Relaxed structures: Fd-3m LaPt2(100) on Im-3m Fe(100)

1 cell of LaPt2(100) on 4 of Fe(100), with [01-1] along [001]; the film is strained by +3.5% and +3.5% in the plane and −4.5% along its normal. The learned potential PET-MAD placed the film on the substrate, for up to three pairs of terminations. DFT then relaxed up to 6 Å on each side of the interface, with the rest of the substrate held and the rest of the film rigid, and the same atoms of each slab alone.

The interface (36 Fe, 6 La and 12 Pt atoms), relaxed in r2SCAN+rVV10:
54
Lattice="5.7099 0 0 0 5.7099 0 0 0 38.4" pbc="T T F"
Fe 0 0 7.65
Fe 2.855 0 7.65
Fe 0 2.855 7.65
Fe 2.855 2.855 7.65
Fe 1.427 1.427 9.078
Fe 4.282 1.427 9.078
Fe 1.427 4.282 9.078
Fe 4.282 4.282 9.078
Fe 0 0 10.505
Fe 2.855 0 10.505
Fe 0 2.855 10.505
Fe 2.855 2.855 10.505
Fe 1.427 1.427 11.933
Fe 4.282 1.427 11.933
Fe 1.427 4.282 11.933
Fe 4.282 4.282 11.933
Fe 0 0 13.36
Fe 2.855 0 13.36
Fe 0 2.855 13.36
Fe 2.855 2.855 13.36
Fe 1.427 1.427 14.786
Fe 4.283 1.427 14.786
Fe 1.433 4.283 14.781
Fe 4.277 4.283 14.781
Fe 0 2.867 16.21
Fe 2.855 2.856 16.218
Fe 0 5.698 16.21
Fe 2.855 5.709 16.218
Fe 1.428 1.427 17.623
Fe 4.281 1.427 17.624
Fe 1.475 4.282 17.651
Fe 4.235 4.282 17.651
Fe 0.001 0.014 18.97
Fe 0.001 2.841 18.97
Fe 2.853 0.161 19.173
Fe 2.853 2.694 19.173
Pt 1.424 4.283 20.608
Pt 4.285 4.283 20.608
La 5.704 1.427 21.512
Pt 2.854 0.013 22.483
Pt 2.854 2.843 22.483
La 5.709 4.282 23.382
Pt 1.426 1.429 24.345
Pt 4.282 1.427 24.346
La 2.853 4.285 25.178
Pt 0.001 0.001 26.204
Pt 5.709 2.85 26.208
La 2.852 1.431 27.121
Pt 1.4 4.283 28.106
Pt 4.304 4.28 28.098
La 5.703 1.427 28.967
Pt 2.864 0.098 29.853
Pt 2.854 2.754 29.85
La 5.703 4.283 30.722

The strained slab of Fd-3m LaPt2(100) alone (6 La and 12 Pt atoms), relaxed in r2SCAN+rVV10:
18
Lattice="5.7099 0 0 0 5.7099 0 0 0 23.04" pbc="T T F"
Pt 1.32 4.279 6.581
Pt 4.375 4.278 6.575
La 5.689 1.434 7.004
Pt 2.851 2.852 8.259
Pt 2.851 5.702 8.263
La 5.704 4.285 9.117
Pt 1.429 1.427 10.076
Pt 4.274 1.426 10.077
La 2.85 4.281 10.97
Pt 5.708 5.709 11.948
Pt 5.707 2.847 11.951
La 2.85 1.429 12.865
Pt 1.398 4.281 13.849
Pt 4.301 4.278 13.841
La 5.7 1.425 14.71
Pt 2.861 0.096 15.597
Pt 2.852 2.752 15.594
La 5.701 4.281 16.466

The interface (36 Fe, 6 La and 12 Pt atoms), relaxed in r2SCAN+rVV10:
54
Lattice="5.7099 0 0 0 5.7099 0 0 0 35.84" pbc="T T F"
Fe 0 0 6.585
Fe 2.855 0 6.585
Fe 0 2.855 6.585
Fe 2.855 2.855 6.585
Fe 1.427 1.427 8.012
Fe 4.282 1.427 8.012
Fe 1.427 4.282 8.012
Fe 4.282 4.282 8.012
Fe 0 0 9.44
Fe 2.855 0 9.44
Fe 0 2.855 9.44
Fe 2.855 2.855 9.44
Fe 1.427 1.427 10.867
Fe 4.282 1.427 10.867
Fe 1.427 4.282 10.867
Fe 4.282 4.282 10.867
Fe 0 0 12.295
Fe 2.855 0 12.295
Fe 0 2.855 12.295
Fe 2.855 2.855 12.295
Fe 1.433 1.427 13.718
Fe 4.277 1.427 13.719
Fe 1.427 4.282 13.724
Fe 4.283 4.283 13.722
Fe 2.855 0.014 15.15
Fe 5.709 0.035 15.132
Fe 2.855 2.841 15.15
Fe 5.709 2.82 15.132
Fe 1.335 4.282 16.519
Fe 4.373 4.282 16.526
Fe 1.392 1.428 16.627
Fe 4.313 1.428 16.627
Fe 2.845 3.068 17.82
Fe 2.845 5.496 17.819
Fe 5.7 0.001 18.217
Fe 5.7 2.854 18.217
La 2.881 1.427 19.648
Pt 1.426 4.282 19.948
Pt 4.274 4.282 19.964
La 0.005 1.429 21.207
Pt 2.832 2.92 22.093
Pt 2.831 5.645 22.094
La 5.683 4.283 22.927
Pt 1.39 1.428 23.915
Pt 4.277 1.427 23.908
La 2.83 4.283 24.862
Pt 5.685 0.023 25.807
Pt 5.682 2.836 25.804
La 2.83 1.431 26.723
Pt 1.399 4.279 27.596
Pt 4.263 4.283 27.598
La 5.682 1.444 28.93
Pt 2.827 0.127 29.288
Pt 2.829 2.745 29.299

The strained slab of Fd-3m LaPt2(100) alone (6 La and 12 Pt atoms), relaxed in r2SCAN+rVV10:
18
Lattice="5.7099 0 0 0 5.7099 0 0 0 23.04" pbc="T T F"
La 3.038 2.066 6.564
Pt 4.574 4.247 7.488
Pt 1.509 4.25 7.488
La 0.184 1.344 8.418
Pt 3.042 0.152 9.09
Pt 3.041 2.935 9.386
La 0.187 4.202 10.267
Pt 1.61 1.381 11.143
Pt 4.471 1.381 11.143
La 3.042 4.283 12.102
Pt 0.187 0.022 13.046
Pt 0.183 2.835 13.044
La 3.042 1.43 13.962
Pt 1.611 4.278 14.835
Pt 4.475 4.283 14.838
La 0.184 1.443 16.17
Pt 3.039 0.126 16.528
Pt 3.041 2.744 16.538

The interface (36 Fe, 6 La and 12 Pt atoms), relaxed in r2SCAN+rVV10:
54
Lattice="5.7099 0 0 0 5.7099 0 0 0 38.4" pbc="T T F"
Fe 0 0 7.65
Fe 2.855 0 7.65
Fe 0 2.855 7.65
Fe 2.855 2.855 7.65
Fe 1.427 1.427 9.077
Fe 4.282 1.427 9.077
Fe 1.427 4.282 9.077
Fe 4.282 4.282 9.077
Fe 0 0 10.505
Fe 2.855 0 10.505
Fe 0 2.855 10.505
Fe 2.855 2.855 10.505
Fe 1.427 1.427 11.932
Fe 4.282 1.427 11.932
Fe 1.427 4.282 11.932
Fe 4.282 4.282 11.932
Fe 0 0 13.36
Fe 2.855 0 13.36
Fe 0 2.855 13.36
Fe 2.855 2.855 13.36
Fe 1.427 1.428 14.784
Fe 4.282 1.431 14.781
Fe 1.427 4.284 14.785
Fe 4.283 4.277 14.783
Fe 0.003 0.018 16.208
Fe 2.852 0.018 16.208
Fe 0.02 2.834 16.213
Fe 2.835 2.834 16.213
Fe 4.283 4.215 17.575
Fe 1.427 4.271 17.613
Fe 1.427 1.448 17.727
Fe 4.283 1.481 17.667
Fe 2.961 5.597 18.914
Fe 5.604 5.596 18.915
Fe 0.068 3 19.241
Fe 2.788 3.001 19.24
Pt 4.282 1.351 20.486
La 1.427 0.34 21.239
Pt 0.03 3.09 21.983
Pt 2.825 3.09 21.984
La 4.282 5.611 22.961
Pt 1.427 4.47 23.924
Pt 1.427 1.676 23.971
La 4.282 2.903 24.781
Pt 0 0.161 25.775
Pt 2.856 0.16 25.773
La 1.427 2.916 26.73
Pt 4.28 1.607 27.671
Pt 4.284 4.489 27.66
La 1.427 5.691 28.513
Pt 0.045 3.109 29.468
Pt 2.814 3.117 29.473
La 4.279 0.229 30.531
Pt 1.433 1.253 30.885

The strained slab of Fd-3m LaPt2(100) alone (6 La and 12 Pt atoms), relaxed in r2SCAN+rVV10:
18
Lattice="5.7099 0 0 0 5.7099 0 0 0 24" pbc="T T F"
Pt 4.303 1.434 6.883
La 1.447 0.353 7.253
Pt 2.921 3.276 8.304
Pt 5.681 3.275 8.305
La 4.302 0.172 9.255
Pt 1.447 1.772 10.087
Pt 1.446 4.64 10.12
La 4.301 3.115 11.051
Pt 0.02 0.332 11.997
Pt 2.876 0.331 11.994
La 1.447 3.087 12.952
Pt 4.299 1.778 13.893
Pt 4.303 4.66 13.881
La 1.447 0.152 14.735
Pt 0.064 3.28 15.689
Pt 2.834 3.288 15.695
La 4.298 0.4 16.752
Pt 1.452 1.424 17.106
